Relaxed crystal structures

HfAlC (P63mc), relaxed in r2SCAN:
{"group": "P6_3mc", "cell": {"a": 3.228, "c": 9.122}, "sites": [["Hf", "2b", "1/3", "2/3", 0], ["Al", "2a", 0, 0, 0.2496], ["C", "2b", "1/3", "2/3", 0.651]]}

HfAlC (P63/mmc), relaxed in r2SCAN:
{"group": "P6_3/mmc", "cell": {"a": 3.302, "c": 45.038}, "sites": [["Hf", "2a", 0, 0, 0], ["C", "4f", "1/3", "2/3", 0.0307], ["Hf", "4f", "2/3", "1/3", 0.0567], ["Al", "4e", 0, 0, 0.1084], ["Hf", "4f", "2/3", "1/3", 0.1578], ["C", "4f", "1/3", "2/3", 0.1897], ["Al", "4e", 0, 0, 0.2053], ["C", "2b", 0, 0, 0.25], ["Al", "2c", "1/3", "2/3", 0.25]]}

HfAlC (P4/nmm), relaxed in r2SCAN:
{"group": "P4/nmm", "origin": 2, "cell": {"a": 3.288, "c": 98.963}, "sites": [["Hf", "2c", 0.25, 0.25, 0.0117], ["C", "2c", 0.75, 0.75, 0.0117], ["Hf", "2c", 0.75, 0.75, 0.0351], ["C", "2c", 0.25, 0.25, 0.0351], ["Hf", "2c", 0.25, 0.25, 0.0586], ["C", "2c", 0.75, 0.75, 0.0586], ["Hf", "2c", 0.75, 0.75, 0.082], ["C", "2c", 0.25, 0.25, 0.082], ["Hf", "2c", 0.25, 0.25, 0.1054], ["C", "2c", 0.75, 0.75, 0.1054], ["Hf", "2c", 0.75, 0.75, 0.1289], ["C", "2c", 0.25, 0.25, 0.1288], ["Hf", "2c", 0.25, 0.25, 0.1523], ["C", "2c", 0.75, 0.75, 0.1523], ["Hf", "2c", 0.75, 0.75, 0.1757], ["C", "2c", 0.25, 0.25, 0.1757], ["Hf", "2c", 0.25, 0.25, 0.1991], ["C", "2c", 0.75, 0.75, 0.1991], ["Hf", "2c", 0.75, 0.75, 0.2225], ["C", "2c", 0.25, 0.25, 0.2226], ["Hf", "2c", 0.25, 0.25, 0.2458], ["C", "2c", 0.75, 0.75, 0.2461], ["Hf", "2c", 0.75, 0.75, 0.269], ["C", "2c", 0.25, 0.25, 0.2697], ["Hf", "2c", 0.25, 0.25, 0.292], ["C", "2c", 0.75, 0.75, 0.2928], ["Al", "2c", 0.75, 0.75, 0.3128], ["Al", "2c", 0.25, 0.25, 0.3272], ["Al", "2c", 0.75, 0.75, 0.3425], ["Al", "2c", 0.25, 0.25, 0.3576], ["Al", "2c", 0.75, 0.75, 0.3726], ["Al", "2c", 0.25, 0.25, 0.3875], ["Al", "2c", 0.75, 0.75, 0.4024], ["Al", "2c", 0.25, 0.25, 0.4174], ["Al", "2c", 0.75, 0.75, 0.4325], ["Al", "2c", 0.25, 0.25, 0.4475], ["Al", "2c", 0.75, 0.75, 0.4624], ["Al", "2c", 0.25, 0.25, 0.4774], ["Al", "2c", 0.75, 0.75, 0.4925]]}

HfAlC (P3), relaxed in r2SCAN:
{"group": "P3", "cell": {"a": 5.701, "c": 35.253}, "sites": [["Hf", "3d", 0.3411, 0.0077, 0.002], ["C", "1a", 0, 0, 0.0345], ["C", "1b", "1/3", "2/3", 0.0346], ["C", "1c", "2/3", "1/3", 0.0361], ["Hf", "3d", 0.6666, -0.0012, 0.0761], ["C", "3d", 0.3333, 0.0001, 0.1122], ["Hf", "1a", 0, 0, 0.1509], ["Hf", "1b", "1/3", "2/3", 0.1509], ["Hf", "1c", "2/3", "1/3", 0.1509], ["C", "3d", 0.6666, 0, 0.1883], ["Hf", "3d", 0.3333, 0, 0.2262], ["C", "1a", 0, 0, 0.2643], ["C", "1b", "1/3", "2/3", 0.2643], ["C", "1c", "2/3", "1/3", 0.2643], ["Hf", "3d", 0.6666, 0, 0.3018], ["C", "3d", 0.3333, 0, 0.3402], ["Hf", "1a", 0, 0, 0.3773], ["Hf", "1b", "1/3", "2/3", 0.3774], ["Hf", "1c", "2/3", "1/3", 0.3775], ["C", "3d", 0.6665, 0, 0.4162], ["Hf", "3d", 0.3319, -0.0003, 0.4529], ["C", "1a", 0, 0, 0.4923], ["C", "1b", "1/3", "2/3", 0.4925], ["C", "1c", "2/3", "1/3", 0.4926], ["Hf", "3d", 0.6633, -0.0001, 0.5285], ["C", "3d", 0.3177, -0.0034, 0.5683], ["Al", "1a", 0, 0, 0.5934], ["Al", "3d", 0.5325, -0.0028, 0.6104], ["Al", "1b", "1/3", "2/3", 0.6729], ["Al", "3d", 0.8389, 0.1666, 0.6726], ["Al", "1c", "2/3", "1/3", 0.7366], ["Al", "3d", 0.164, 0.8311, 0.7378], ["Al", "1a", 0, 0, 0.8029], ["Al", "3d", 0.5034, 0.0017, 0.8027], ["Al", "1b", "1/3", "2/3", 0.867], ["Al", "3d", 0.8334, 0.1678, 0.8673], ["Al", "1c", "2/3", "1/3", 0.9337], ["Al", "3d", 0.1263, 0.789, 0.932]]}

HfAlC (Pmma), relaxed in r2SCAN:
{"group": "Pmma", "cell": {"a": 4.649, "b": 48.926, "c": 4.677}, "sites": [["Hf", "2e", 0.25, 0, 0.25], ["C", "2e", 0.25, 0, 0.75], ["Hf", "4k", 0.25, 0.0473, 0.75], ["C", "4k", 0.25, 0.0473, 0.25], ["Hf", "4k", 0.25, 0.0947, 0.2501], ["C", "4k", 0.25, 0.0947, 0.75], ["Hf", "4k", 0.25, 0.1419, 0.7501], ["C", "4k", 0.25, 0.1421, 0.2499], ["Hf", "4k", 0.25, 0.189, 0.2502], ["C", "4k", 0.25, 0.1895, 0.75], ["Hf", "4k", 0.25, 0.2359, 0.751], ["C", "4k", 0.25, 0.2372, 0.2498], ["Hf", "4k", 0.25, 0.2823, 0.2538], ["C", "4k", 0.25, 0.2838, 0.7489], ["Al", "4k", 0.25, 0.3244, 0.8006], ["Al", "4k", 0.25, 0.3528, 0.3147], ["Al", "4k", 0.25, 0.3829, 0.8263], ["Al", "4k", 0.25, 0.412, 0.3306], ["Al", "4k", 0.25, 0.4416, 0.8315], ["Al", "4k", 0.25, 0.4708, 0.3309], ["Al", "2f", 0.25, 0.5, 0.8299]]}

HfAlC (P-1), relaxed in r2SCAN:
{"group": "P-1", "cell": {"a": 4.683, "b": 7.376, "c": 30.289, "alpha": 92.75, "beta": 85.59, "gamma": 71.18}, "sites": [["Al", "2i", 0.6692, 0.8404, 0.0239], ["Al", "2i", 0.2342, 0.5079, 0.0239], ["Al", "2i", 0.7992, 0.1753, 0.0239], ["Al", "2i", 0.131, 0.8562, 0.0708], ["Al", "2i", 0.7026, 0.5236, 0.0713], ["Al", "2i", 0.275, 0.1906, 0.0708], ["Al", "2i", 0.5816, 0.8746, 0.1195], ["Al", "2i", 0.1703, 0.5396, 0.1198], ["Al", "2i", 0.7595, 0.2045, 0.1195], ["Al", "2i", 0.0344, 0.8888, 0.1653], ["Al", "2i", 0.6397, 0.555, 0.1654], ["Al", "2i", 0.2458, 0.2207, 0.1653], ["C", "2i", 0.9317, -0.09, 0.2311], ["C", "2i", 0.2607, 0.2436, 0.2311], ["C", "2i", 0.596, 0.5768, 0.2313], ["Hf", "2i", 0.4333, -0.0886, 0.234], ["Hf", "2i", 0.7552, 0.2442, 0.234], ["Hf", "2i", 0.0945, 0.5776, 0.2335], ["Hf", "2i", 0.8789, -0.064, 0.3092], ["Hf", "2i", 0.2092, 0.2698, 0.3092], ["Hf", "2i", 0.544, 0.6029, 0.3091], ["C", "2i", 0.3797, -0.0645, 0.3069], ["C", "2i", 0.7113, 0.2689, 0.3069], ["C", "2i", 0.0457, 0.6021, 0.3067], ["C", "2i", 0.8274, -0.0386, 0.3843], ["C", "2i", 0.1603, 0.2947, 0.3843], ["C", "2i", 0.4938, 0.628, 0.3844], ["Hf", "2i", 0.3268, -0.0383, 0.3854], ["Hf", "2i", 0.6596, 0.2951, 0.3854], ["Hf", "2i", 0.9932, 0.6284, 0.3854], ["Hf", "2i", 0.7755, -0.0128, 0.4618], ["Hf", "2i", 0.1088, 0.3206, 0.4618], ["Hf", "2i", 0.4422, 0.6539, 0.4618], ["C", "2i", 0.2757, -0.0129, 0.4614], ["C", "2i", 0.6091, 0.3205, 0.4614], ["C", "2i", 0.9424, 0.6538, 0.4614]]}

HfAlC (P3), relaxed in r2SCAN:
{"group": "P3", "cell": {"a": 5.717, "c": 35.553}, "sites": [["Al", "3d", 0.3643, 0.0389, 0], ["Hf", "3d", 0.6658, -0.0039, 0.0647], ["C", "1a", 0, 0, 0.0977], ["C", "1b", "1/3", "2/3", 0.0979], ["C", "1c", "2/3", "1/3", 0.0975], ["Hf", "3d", 0.3342, 0.0008, 0.1369], ["C", "3d", 0.6666, 0, 0.1749], ["Hf", "1a", 0, 0, 0.2094], ["Hf", "1b", "1/3", "2/3", 0.2094], ["Hf", "1c", "2/3", "1/3", 0.2095], ["C", "3d", 0.3334, 0.0001, 0.2533], ["Al", "3d", 0.6667, -0.0001, 0.2728], ["C", "3d", 0.6667, 0, 0.3296], ["Al", "3d", 0.3333, 0, 0.3291], ["Al", "3d", 0.6667, 0, 0.3863], ["C", "3d", 0.3333, 0, 0.4065], ["Hf", "1a", 0, 0, 0.45], ["Hf", "1b", "1/3", "2/3", 0.45], ["Hf", "1c", "2/3", "1/3", 0.45], ["C", "3d", 0.6666, 0, 0.4842], ["Hf", "3d", 0.3332, -0.0002, 0.5237], ["C", "1a", 0, 0, 0.5602], ["C", "1b", "1/3", "2/3", 0.5602], ["C", "1c", "2/3", "1/3", 0.5603], ["Hf", "3d", 0.6679, 0.0003, 0.5968], ["C", "3d", 0.3282, 0, 0.6367], ["Hf", "1a", 0, 0, 0.6718], ["Hf", "1b", "1/3", "2/3", 0.6682], ["Hf", "1c", "2/3", "1/3", 0.6692], ["Al", "3d", 0.517, -0.0001, 0.7345], ["Hf", "1b", "1/3", "2/3", 0.8029], ["Al", "3d", 0.8354, 0.1685, 0.7984], ["Hf", "1a", 0, 0, 0.8651], ["Al", "3d", 0.4996, 0.0019, 0.8659], ["Hf", "1c", "2/3", "1/3", 0.9302], ["Al", "3d", 0.1673, 0.8301, 0.9323]]}

HfAlC (P3), relaxed in r2SCAN:
{"group": "P3", "cell": {"a": 5.712, "c": 35.534}, "sites": [["Al", "3d", 0.8151, 0.1488, 0], ["Hf", "1a", 0, 0, 0.066], ["Hf", "1b", "1/3", "2/3", 0.0627], ["Hf", "1c", "2/3", "1/3", 0.0651], ["C", "3d", 0.3334, -0.004, 0.0996], ["Hf", "3d", 0.6656, -0.0004, 0.1356], ["C", "1a", 0, 0, 0.1806], ["C", "1b", "1/3", "2/3", 0.1803], ["C", "1c", "2/3", "1/3", 0.1771], ["Al", "3d", 0.342, 0.0082, 0.1984], ["C", "3d", 0.3334, 0.0001, 0.2553], ["Al", "1a", 0, 0, 0.2507], ["Al", "1b", "1/3", "2/3", 0.2512], ["Al", "1c", "2/3", "1/3", 0.26], ["Al", "3d", 0.3246, -0.0084, 0.3118], ["C", "1a", 0, 0, 0.3337], ["C", "1b", "1/3", "2/3", 0.3335], ["C", "1c", "2/3", "1/3", 0.3302], ["Hf", "3d", 0.6667, -0.0009, 0.3758], ["C", "3d", 0.3333, -0.0001, 0.4101], ["Hf", "1a", 0, 0, 0.45], ["Hf", "1b", "1/3", "2/3", 0.45], ["Hf", "1c", "2/3", "1/3", 0.4498], ["C", "3d", 0.6666, -0.0001, 0.4859], ["Hf", "3d", 0.3333, -0.0002, 0.5239], ["C", "1a", 0, 0, 0.5615], ["C", "1b", "1/3", "2/3", 0.5615], ["C", "1c", "2/3", "1/3", 0.5616], ["Hf", "3d", 0.668, 0.0003, 0.5975], ["C", "3d", 0.3279, -0.0003, 0.6379], ["Hf", "1a", 0, 0, 0.6731], ["Hf", "1b", "1/3", "2/3", 0.6693], ["Hf", "1c", "2/3", "1/3", 0.6702], ["Al", "3d", 0.5196, 0.0002, 0.736], ["Hf", "1b", "1/3", "2/3", 0.804], ["Al", "3d", 0.8377, 0.1639, 0.8006], ["Hf", "1c", "2/3", "1/3", 0.868], ["Al", "3d", 0.1663, 0.8328, 0.868], ["Hf", "1a", 0, 0, 0.9321], ["Al", "3d", 0.4955, -0.0074, 0.9354]]}

HfAlC (P1), relaxed in r2SCAN:
{"group": "P1", "cell": {"a": 5.714, "b": 5.715, "c": 35.572, "alpha": 91.55, "beta": 86.92, "gamma": 120}, "sites": [["Al", "1a", 0.482, 0.149, 0], ["Al", "1a", 0.5198, 0.6676, 0], ["Al", "1a", 0.0013, 0.1872, 0], ["Hf", "1a", 0.6457, 0.0012, 0.0665], ["Hf", "1a", 0.9803, 0.6678, 0.0631], ["Hf", "1a", 0.3124, 0.3344, 0.0657], ["C", "1a", 0.9681, -0.0039, 0.0985], ["C", "1a", 0.2969, 0.6681, 0.0985], ["C", "1a", 0.64, 0.3392, 0.0985], ["Hf", "1a", 0.2875, 0.0003, 0.1374], ["Hf", "1a", 0.9557, 0.3357, 0.1375], ["Hf", "1a", 0.623, 0.6676, 0.1373], ["C", "1a", 0.6093, 0.0011, 0.1757], ["C", "1a", 0.9425, 0.6679, 0.1757], ["C", "1a", 0.2762, 0.3347, 0.1756], ["Hf", "1a", 0.9304, 0.0005, 0.2101], ["Hf", "1a", 0.2652, 0.6681, 0.2101], ["Hf", "1a", 0.5981, 0.3352, 0.2101], ["C", "1a", 0.2494, 0.0013, 0.2551], ["C", "1a", 0.9161, 0.3346, 0.2552], ["C", "1a", 0.5838, 0.6679, 0.252], ["Al", "1a", 0.5766, -0.0068, 0.2736], ["Al", "1a", 0.9019, 0.668, 0.2736], ["Al", "1a", 0.2514, 0.3427, 0.2736], ["C", "1a", 0.5577, 0.0011, 0.3304], ["C", "1a", 0.8907, 0.668, 0.3304], ["C", "1a", 0.2246, 0.3349, 0.3304], ["Al", "1a", 0.2255, 0.0014, 0.3269], ["Al", "1a", 0.8922, 0.3347, 0.3268], ["Al", "1a", 0.5558, 0.668, 0.3358], ["Al", "1a", 0.5388, 0.0102, 0.387], ["Al", "1a", 0.8807, 0.668, 0.387], ["Al", "1a", 0.1967, 0.3261, 0.387], ["C", "1a", 0.1983, 0.0014, 0.4084], ["C", "1a", 0.865, 0.3348, 0.4084], ["C", "1a", 0.5328, 0.6681, 0.4049], ["Hf", "1a", 0.8518, 0.0024, 0.4509], ["Hf", "1a", 0.1832, 0.6681, 0.4509], ["Hf", "1a", 0.5175, 0.3338, 0.4509], ["C", "1a", 0.5059, 0.0016, 0.4851], ["C", "1a", 0.8394, 0.6681, 0.4851], ["C", "1a", 0.1726, 0.3348, 0.4851], ["Hf", "1a", 0.1593, 0.0013, 0.5247], ["Hf", "1a", 0.8263, 0.335, 0.5247], ["Hf", "1a", 0.4927, 0.6683, 0.5246], ["C", "1a", 0.8139, 0.0016, 0.5613], ["C", "1a", 0.1472, 0.6683, 0.5612], ["C", "1a", 0.4804, 0.3349, 0.5613], ["Hf", "1a", 0.4696, 0.0019, 0.5978], ["Hf", "1a", 0.8013, 0.6694, 0.5978], ["Hf", "1a", 0.1341, 0.3337, 0.5978], ["C", "1a", 0.1162, 0.0014, 0.6378], ["C", "1a", 0.7884, 0.3299, 0.6378], ["C", "1a", 0.4599, 0.6736, 0.6378], ["Hf", "1a", 0.7764, 0.0018, 0.6729], ["Hf", "1a", 0.111, 0.6684, 0.6694], ["Hf", "1a", 0.444, 0.335, 0.6702], ["Al", "1a", 0.2754, 0.0017, 0.736], ["Al", "1a", 0.7551, 0.5207, 0.736], ["Al", "1a", 0.2356, 0.4819, 0.736], ["Hf", "1a", 0.0659, 0.6681, 0.804], ["Al", "1a", 0.5716, 0.1652, 0.8006], ["Al", "1a", 0.5699, 0.675, 0.8007], ["Al", "1a", 0.06, 0.1636, 0.8007], ["Hf", "1a", 0.3782, 0.3346, 0.868], ["Al", "1a", 0.8777, 0.8341, 0.868], ["Al", "1a", 0.8787, 0.3346, 0.868], ["Al", "1a", 0.3782, 0.8351, 0.868], ["Hf", "1a", 0.6904, 0.0012, 0.932], ["Al", "1a", 0.1849, 0.9942, 0.9354], ["Al", "1a", 0.6965, 0.5041, 0.9353], ["Al", "1a", 0.1864, 0.5057, 0.9354]]}

HfAlC (P-3), relaxed in r2SCAN:
{"group": "P-3", "cell": {"a": 5.662, "c": 32.313}, "sites": [["C", "1a", 0, 0, 0], ["C", "2d", "1/3", "2/3", 0], ["Hf", "6g", 0.3334, 0.0001, 0.0412], ["C", "6g", 0.6666, -0.0002, 0.0832], ["Hf", "2c", 0, 0, 0.1236], ["Hf", "2d", "1/3", "2/3", 0.1235], ["Hf", "2d", "2/3", "1/3", 0.1238], ["C", "6g", 0.3335, 0.0002, 0.1667], ["Hf", "6g", 0.6666, -0.0012, 0.2063], ["C", "2c", 0, 0, 0.2506], ["C", "2d", "1/3", "2/3", 0.2499], ["C", "2d", "2/3", "1/3", 0.2535], ["Al", "6g", 0.3314, -0.003, 0.2777], ["Al", "6g", 0.1748, 0.8408, 0.3553], ["Hf", "2d", "1/3", "2/3", 0.4298], ["Al", "6g", 0.8302, 0.1686, 0.4252], ["Hf", "1b", 0, 0, 0.5], ["Al", "3f", 0.5, 0, 0.5]]}

HfAlC (P3), relaxed in PBEsol:
{"group": "P3", "cell": {"a": 5.688, "c": 35.365}, "sites": [["Al", "3d", 0.8111, 0.144, 0], ["Hf", "1a", 0, 0, 0.066], ["Hf", "1b", "1/3", "2/3", 0.0626], ["Hf", "1c", "2/3", "1/3", 0.0651], ["C", "3d", 0.3335, -0.0039, 0.0991], ["Hf", "3d", 0.6656, -0.0008, 0.1355], ["C", "1a", 0, 0, 0.1797], ["C", "1b", "1/3", "2/3", 0.1791], ["C", "1c", "2/3", "1/3", 0.1764], ["Al", "3d", 0.3418, 0.0071, 0.198], ["C", "3d", 0.3334, 0.0002, 0.2553], ["Al", "1a", 0, 0, 0.251], ["Al", "1b", "1/3", "2/3", 0.2523], ["Al", "1c", "2/3", "1/3", 0.2598], ["Al", "3d", 0.3248, -0.0076, 0.3122], ["C", "1a", 0, 0, 0.3342], ["C", "1b", "1/3", "2/3", 0.3338], ["C", "1c", "2/3", "1/3", 0.3309], ["Hf", "3d", 0.6667, -0.0005, 0.376], ["C", "3d", 0.3332, -0.0002, 0.4104], ["Hf", "1a", 0, 0, 0.4498], ["Hf", "1b", "1/3", "2/3", 0.4498], ["Hf", "1c", "2/3", "1/3", 0.4497], ["C", "3d", 0.6666, 0, 0.4858], ["Hf", "3d", 0.3333, -0.0002, 0.5234], ["C", "1a", 0, 0, 0.561], ["C", "1b", "1/3", "2/3", 0.561], ["C", "1c", "2/3", "1/3", 0.561], ["Hf", "3d", 0.6679, 0.0002, 0.5968], ["C", "3d", 0.328, -0.0001, 0.637], ["Hf", "1a", 0, 0, 0.6721], ["Hf", "1b", "1/3", "2/3", 0.6682], ["Hf", "1c", "2/3", "1/3", 0.6691], ["Al", "3d", 0.5229, -0.0007, 0.7347], ["Hf", "1b", "1/3", "2/3", 0.8033], ["Al", "3d", 0.8378, 0.1645, 0.7996], ["Hf", "1c", "2/3", "1/3", 0.8674], ["Al", "3d", 0.1661, 0.8328, 0.8674], ["Hf", "1a", 0, 0, 0.9316], ["Al", "3d", 0.4955, -0.0068, 0.9351]]}

HfAlC (Pmma), relaxed in PBEsol:
{"group": "Pmma", "cell": {"a": 4.621, "b": 49.14, "c": 4.644}, "sites": [["Hf", "2e", 0.25, 0, 0.25], ["C", "2e", 0.25, 0, 0.75], ["Hf", "4k", 0.25, 0.0468, 0.75], ["C", "4k", 0.25, 0.0468, 0.25], ["Hf", "4k", 0.25, 0.0936, 0.25], ["C", "4k", 0.25, 0.0936, 0.75], ["Hf", "4k", 0.25, 0.1403, 0.75], ["C", "4k", 0.25, 0.1404, 0.2499], ["Hf", "4k", 0.25, 0.187, 0.2501], ["C", "4k", 0.25, 0.1873, 0.7501], ["Hf", "4k", 0.25, 0.2334, 0.7508], ["C", "4k", 0.25, 0.2345, 0.2499], ["Hf", "4k", 0.25, 0.2791, 0.2533], ["C", "4k", 0.25, 0.2806, 0.7493], ["Al", "4k", 0.25, 0.321, 0.7967], ["Al", "4k", 0.25, 0.3501, 0.3121], ["Al", "4k", 0.25, 0.3807, 0.8235], ["Al", "4k", 0.25, 0.4104, 0.3281], ["Al", "4k", 0.25, 0.4404, 0.8284], ["Al", "4k", 0.25, 0.4703, 0.3284], ["Al", "2f", 0.25, 0.5, 0.8277]]}

HfAlC (P4/nmm), relaxed in r2SCAN:
{"group": "P4/nmm", "origin": 2, "cell": {"a": 3.33, "c": 7.401}, "sites": [["Hf", "2c", 0.25, 0.25, 0.1503], ["C", "2c", 0.75, 0.75, 0.149], ["Al", "2c", 0.75, 0.75, 0.4159]]}

HfAlC (Pmma), relaxed in r2SCAN:
{"group": "Pmma", "cell": {"a": 4.653, "b": 26.358, "c": 4.681}, "sites": [["Hf", "2e", 0.25, 0, 0.25], ["Hf", "4k", 0.25, 0.0871, 0.7499], ["Hf", "4k", 0.25, 0.1741, 0.249], ["Hf", "4k", 0.25, 0.2601, 0.746], ["Al", "2f", 0.25, 0.5, 0.6704], ["Al", "4k", 0.25, 0.3384, 0.1984], ["Al", "4k", 0.25, 0.3906, 0.6851], ["Al", "4k", 0.25, 0.4458, 0.1739], ["C", "2e", 0.25, 0, 0.75], ["C", "4k", 0.25, 0.0881, 0.25], ["C", "4k", 0.25, 0.1767, 0.75], ["C", "4k", 0.25, 0.2633, 0.2509]]}
